Computed properties of CdIn4Sb4Se (R3m)

CdIn4Sb4Se was built from CdAl4Sb4S (R3m; itself a constructed crystal) by replacing S by Se, then replacing Al by In.

VASP relaxed the cell in r2SCAN, with PBE PAW potentials (Se, Cd, In_d, Sb), a 450 eV cutoff, Gaussian smearing of 0.02 eV. That geometry also served for the hybrid HSE06 (VASP). A copy was also relaxed with PBEsol (VASP).

Computing times, on virtual CPUs of a shared Intel Xeon server
Method | k-points | One run
r2SCAN (VASP) | 6×6×6 | 5.4 min on 4 CPUs
PBEsol (VASP) | 6×6×6 | 2.9 min on 2 CPUs
mBEEF (VASP) | 6×6×6 | 6.9 min on 2 CPUs
HSEsol (VASP) | 3×3×3 | 6.2 min on 16 CPUs
HSE06 (VASP) | 3×3×3 | 4.8 min on 16 CPUs
One run is the wall time to compute the 10-atom cell from scratch, at fixed geometry with those k-points, plus any analysis of its bands, orbitals and charges, which differs between methods.

Spin-orbit coupling is left out of the properties listed below, though the crystal holds Sb.

{"space_group": "R3m (No. 160, hexagonal axes)", "abc_angstrom": [4.598, 4.598, 55.87], "angles": [90, 90, 120], "sites": [["In", "3a", 0, 0, 0.1968], ["In", "3a", 0, 0, 0.3943], ["In", "3a", 0, 0, 0.5982], ["In", "3a", 0, 0, 0.7954], ["Se", "3a", 0, 0, 0.3471], ["Cd", "3a", 0, 0, 0.9984], ["Sb", "3a", 0, 0, 0.1458], ["Sb", "3a", 0, 0, 0.5472], ["Sb", "3a", 0, 0, 0.7444], ["Sb", "3a", 0, 0, 0.9485]]}

Cd has 1 Sb at 2.79 and 3 Se at 2.79 Å.

Band gap (eV): r2SCAN gives 0.00, HSE06 gives 0.31, PBEsol gives 0.00
Formation energy (eV/atom): r2SCAN gives −0.326, PBEsol gives −0.151
Volume per atom (Å³): r2SCAN gives 34.10, PBEsol gives 33.48

It has no band gap in r2SCAN. mBJ in the program VASP has no result, as it failed a test of convergence.

At 0 K, the machine-learned potential PET-MAD-S 1.6 finds no imaginary vibration in a supercell of 40 atoms.